Relaxed structures: R-3m PtCoO2(01-12) on I4/mcm Ta2B(101)

6 cells of PtCoO2(01-12) on 5 of Ta2B(101), with [2-1-10] along [010]; the film is strained by +2.4% and +2.1% in the plane and −1.6% along its normal. The learned potential PET-MAD placed the film on the substrate, for up to three pairs of terminations. DFT then relaxed up to 6 Å on each side of the interface, with the rest of the substrate held and the rest of the film rigid, and the same atoms of each slab alone.

The interface (35 B, 30 Co, 60 O, 30 Pt and 70 Ta atoms), relaxed in r2SCAN+rVV10:
225
Lattice="-3.5038 4.5821 0 -16.7325 -9.1642 0 0 0 38.4" pbc="T T F"
Ta -19.351 -5.17 7.53
Ta -14.603 -5.17 7.53
Ta -9.855 -5.17 7.53
Ta -8.611 -0.588 7.53
Ta -3.863 -0.588 7.53
B -14.781 -7.611 7.98
Ta -17.03 -7.032 8.022
B -13.537 -3.029 7.98
B -8.789 -3.029 7.98
Ta -15.785 -2.45 8.022
Ta -11.037 -2.45 8.022
Ta -6.289 -2.45 8.022
B -7.544 1.553 7.98
B -2.796 1.553 7.98
Ta -5.045 2.132 8.022
Ta -16.966 -4.568 9.279
Ta -12.218 -4.568 9.279
Ta -10.973 0.014 9.279
Ta -6.225 0.014 9.279
Ta -1.477 0.014 9.279
B -15.77 -8.399 9.476
B -14.526 -3.817 9.476
B -9.778 -3.817 9.476
B -8.533 0.765 9.476
B -3.785 0.765 9.476
Ta -14.687 -6.295 9.945
Ta -13.443 -1.712 9.945
Ta -8.695 -1.712 9.945
Ta -3.947 -1.712 9.945
Ta -2.702 2.87 9.945
Ta -17.095 -7.063 11.131
Ta -15.851 -2.481 11.131
Ta -11.103 -2.481 11.131
Ta -6.355 -2.481 11.131
Ta -5.111 2.101 11.131
B -15.986 -4.946 11.575
B -11.238 -4.946 11.575
B -9.994 -0.363 11.575
B -5.246 -0.363 11.575
B -4.002 4.219 11.575
Ta -18.298 -4.277 11.752
Ta -13.55 -4.277 11.752
Ta -8.802 -4.277 11.752
Ta -7.558 0.305 11.752
Ta -2.81 0.305 11.752
Ta -14.752 -6.438 13.006
Ta -13.508 -1.856 13.006
Ta -8.759 -1.856 13.006
Ta -4.011 -1.856 13.006
Ta -2.767 2.726 13.006
B -17.126 -5.834 13.315
B -12.378 -5.834 13.315
B -11.134 -1.252 13.315
B -6.386 -1.252 13.315
B -5.141 3.33 13.315
Ta -17.165 -8.284 13.624
Ta -15.921 -3.702 13.624
Ta -11.173 -3.702 13.624
Ta -9.929 0.881 13.624
Ta -5.181 0.881 13.624
Ta -7.585 0.283 14.847
Ta -18.32 -4.308 14.858
Ta -13.579 -4.308 14.89
Ta -8.837 -4.308 14.883
Ta -2.843 0.266 14.885
B -18.314 -6.737 15.078
B -13.58 -6.731 15.131
B -12.341 -2.16 15.13
B -7.583 -2.132 15.067
B -6.354 2.427 15.123
Ta -15.96 -6.175 15.496
Ta -14.728 -1.598 15.499
Ta -9.988 -1.606 15.501
Ta -5.238 -1.584 15.488
Ta -3.99 2.971 15.488
Ta -17.264 -8.323 16.665
Ta -16.029 -3.73 16.704
Ta -11.281 -3.74 16.69
Ta -10.109 0.863 16.654
Ta -5.317 0.852 16.738
B -14.929 -7.801 17.116
B -13.736 -3.199 17.134
B -7.78 1.378 17.06
B -3.014 1.384 17.124
B -9.015 -3.228 17.23
Ta -18.354 -5.66 17.292
Ta -7.696 -1.077 17.281
Ta -13.631 -5.633 17.384
Ta -12.376 -1.071 17.368
Ta -2.883 -1.082 17.36
B -8.817 0.554 18.428
B -15.886 -8.583 18.486
Ta -16.011 -6.258 18.629
B -3.955 0.597 18.57
B -14.837 -4.026 18.687
B -9.99 -4.002 18.656
Ta -14.761 -1.668 18.711
Ta -5.304 -1.671 18.66
Ta -10.024 -1.651 18.841
Ta -3.91 3.006 18.804
Ta -12.467 -3.471 19.132
Ta -1.721 1.079 19.102
Ta -17.205 -3.448 19.242
Ta -6.722 0.937 19.172
Ta -7.718 -3.453 19.251
O -6.279 -2.371 20.537
O -14.72 -1.617 20.728
O -3.111 3.615 20.709
O -7.886 -0.02 20.79
O -12.911 -3.892 20.996
O -1.27 1.411 20.978
Co -13.018 -5.773 21.134
Pt -9.631 -4.966 21.058
Co -14.764 -3.494 21.101
Co -8.047 -1.864 21.131
Co -9.727 0.334 21.119
Pt -16.416 -6.521 21.249
Pt -4.693 -1.185 21.229
Co -1.328 -0.48 21.235
Co -3.113 1.823 21.242
Pt -18.306 -4.363 21.329
Pt -11.336 -2.651 21.366
O -8.06 -3.763 21.549
O -16.628 -3.085 21.525
O -14.828 -5.337 21.644
Pt -6.405 1.115 21.602
O -9.787 -1.449 21.706
O -3.133 -0.028 21.747
O -4.849 2.306 21.806
O -14.444 -3.187 23.024
O -12.668 -5.506 23.06
O -7.655 -1.663 23.117
O -9.43 0.66 23.102
O -0.932 -0.144 23.174
O -2.686 2.15 23.151
Co -14.474 -5.05 23.522
Co -7.725 -3.51 23.538
Co -16.232 -2.766 23.516
Pt -16.119 -8.107 23.63
Pt -17.856 -5.831 23.623
Pt -11.106 -4.311 23.59
Pt -12.882 -1.974 23.557
Co -9.464 -1.208 23.564
Co -2.741 0.287 23.587
Co -4.476 2.595 23.611
Pt -6.108 -0.521 23.667
Pt -7.917 1.848 23.654
O -14.535 -6.905 24.039
O -16.282 -4.623 24.037
O -9.543 -3.088 24.042
O -11.297 -0.791 24.037
O -4.544 0.713 24.075
O -6.31 3.023 24.076
O -14.106 -4.764 25.375
O -7.364 -3.24 25.376
O -15.858 -2.476 25.362
O -9.114 -0.947 25.4
O -2.366 0.582 25.412
O -4.118 2.871 25.428
Pt -17.536 -7.389 25.881
Co -14.163 -6.625 25.881
Pt -10.791 -5.862 25.881
Pt -19.288 -5.098 25.881
Co -15.915 -4.334 25.881
Pt -12.543 -3.571 25.881
Co -9.17 -2.806 25.881
Pt -5.797 -2.043 25.881
Co -2.424 -1.279 25.881
Co -10.922 -0.515 25.881
Pt -7.549 0.248 25.881
Co -4.176 1.012 25.881
O -15.962 -6.185 26.364
O -9.216 -4.658 26.364
O -17.714 -3.894 26.364
O -10.968 -2.367 26.364
O -4.223 -0.84 26.364
O -5.975 1.451 26.364
O -13.777 -6.33 27.695
O -15.529 -4.039 27.695
O -8.783 -2.511 27.695
O -2.038 -0.984 27.695
O -10.535 -0.22 27.695
O -3.789 1.307 27.695
Pt -12.205 -5.128 28.141
Pt -13.957 -2.837 28.141
Pt -7.211 -1.309 28.141
Pt -0.466 0.218 28.141
Pt -8.963 0.982 28.141
Pt -2.218 2.509 28.141
Co -15.574 -5.888 28.192
Co -8.828 -4.361 28.192
Co -17.326 -3.597 28.192
Co -10.58 -2.07 28.192
Co -3.835 -0.542 28.192
Co -5.587 1.749 28.192
O -15.624 -7.742 28.641
O -17.376 -5.451 28.641
O -10.63 -3.924 28.641
O -12.382 -1.633 28.641
O -5.637 -0.105 28.641
O -7.389 2.186 28.641
O -15.213 -5.611 30.053
O -8.467 -4.084 30.053
O -16.965 -3.32 30.053
O -10.219 -1.793 30.053
O -3.474 -0.266 30.053
O -5.226 2.025 30.053
Co -15.339 -7.523 30.444
Co -17.091 -5.232 30.444
Pt -13.611 -4.383 30.397
Co -10.346 -3.705 30.444
Pt -6.866 -2.856 30.397
Pt -15.363 -2.092 30.397
Co -12.098 -1.414 30.444
Pt -8.618 -0.565 30.397
Co -5.352 0.114 30.444
Pt -1.872 0.962 30.397
Co -7.104 2.405 30.444
Pt -3.624 3.253 30.397
O -17.087 -7.045 30.898
O -10.342 -5.517 30.898
O -18.839 -4.754 30.898
O -12.094 -3.226 30.898
O -5.349 -1.699 30.898
O -7.101 0.592 30.898

The strained slab of R-3m PtCoO2(01-12) alone (30 Co, 60 O and 30 Pt atoms), relaxed in r2SCAN+rVV10:
120
Lattice="-3.5038 4.5821 0 -16.7325 -9.1642 0 0 0 23.04" pbc="T T F"
O -13.006 -3.912 6.469
O -6.261 -2.384 6.469
O -14.758 -1.621 6.469
O -8.013 -0.093 6.469
O -1.267 1.434 6.469
O -3.019 3.725 6.469
Co -12.995 -5.718 6.939
Co -14.747 -3.427 6.939
Co -8.001 -1.9 6.939
Co -1.256 -0.372 6.939
Co -9.753 0.391 6.939
Co -3.008 1.919 6.939
Pt -16.482 -6.569 6.979
Pt -9.737 -5.041 6.979
Pt -18.234 -4.278 6.979
Pt -11.489 -2.75 6.979
Pt -4.743 -1.223 6.979
Pt -6.495 1.068 6.979
O -14.872 -5.339 7.347
O -8.127 -3.812 7.347
O -16.624 -3.048 7.347
O -9.879 -1.52 7.347
O -3.134 0.007 7.347
O -4.885 2.298 7.347
O -12.711 -5.502 8.751
O -14.463 -3.211 8.751
O -7.718 -1.683 8.751
O -0.973 -0.156 8.751
O -9.47 0.608 8.751
O -2.724 2.135 8.751
Pt -16.147 -8.128 9.246
Pt -17.899 -5.837 9.246
Co -14.524 -5.072 9.193
Pt -11.154 -4.31 9.246
Co -7.779 -3.545 9.193
Co -16.276 -2.781 9.193
Pt -12.906 -2.019 9.246
Co -9.531 -1.254 9.193
Pt -6.16 -0.492 9.246
Co -2.785 0.273 9.193
Pt -7.912 1.8 9.246
Co -4.537 2.564 9.193
O -14.581 -6.931 9.695
O -16.333 -4.64 9.695
O -9.588 -3.113 9.695
O -11.34 -0.822 9.695
O -4.594 0.705 9.695
O -6.346 2.997 9.695
O -14.146 -4.783 11.037
O -7.4 -3.255 11.037
O -15.898 -2.492 11.037
O -9.152 -0.964 11.037
O -2.407 0.563 11.037
O -4.159 2.854 11.037
Pt -17.574 -7.404 11.519
Co -14.201 -6.64 11.52
Pt -10.828 -5.877 11.519
Pt -19.326 -5.113 11.519
Co -15.953 -4.349 11.52
Pt -12.58 -3.586 11.519
Co -9.207 -2.822 11.52
Pt -5.835 -2.058 11.519
Co -2.462 -1.294 11.52
Co -10.959 -0.531 11.52
Pt -7.587 0.232 11.519
Co -4.214 0.997 11.52
O -15.999 -6.201 12.002
O -9.254 -4.673 12.002
O -17.751 -3.91 12.002
O -11.006 -2.382 12.002
O -4.26 -0.855 12.002
O -6.012 1.436 12.002
O -13.814 -6.345 13.334
O -15.566 -4.054 13.334
O -8.821 -2.527 13.334
O -2.075 -0.999 13.334
O -10.572 -0.236 13.334
O -3.827 1.292 13.334
Co -15.611 -5.904 13.831
Pt -12.242 -5.143 13.779
Co -8.866 -4.376 13.831
Co -17.363 -3.613 13.831
Pt -13.994 -2.852 13.779
Co -10.618 -2.085 13.831
Pt -7.249 -1.325 13.779
Co -3.872 -0.558 13.831
Pt -0.503 0.203 13.779
Pt -9.001 0.966 13.779
Co -5.624 1.733 13.831
Pt -2.255 2.494 13.779
O -15.661 -7.758 14.279
O -17.413 -5.467 14.279
O -10.668 -3.939 14.279
O -12.42 -1.648 14.279
O -5.674 -0.121 14.279
O -7.426 2.17 14.279
O -15.25 -5.627 15.691
O -8.505 -4.099 15.691
O -17.002 -3.336 15.691
O -10.257 -1.808 15.691
O -3.511 -0.281 15.691
O -5.263 2.01 15.691
Pt -13.649 -4.399 16.036
Pt -6.903 -2.872 16.036
Pt -15.401 -2.108 16.036
Pt -8.655 -0.58 16.036
Pt -1.91 0.947 16.036
Pt -3.662 3.238 16.036
Co -15.377 -7.539 16.082
Co -17.129 -5.248 16.082
Co -10.383 -3.72 16.082
Co -12.135 -1.429 16.082
Co -5.39 0.098 16.082
Co -7.142 2.389 16.082
O -17.125 -7.06 16.536
O -10.38 -5.533 16.536
O -18.877 -4.769 16.536
O -12.132 -3.242 16.536
O -5.386 -1.714 16.536
O -7.138 0.577 16.536
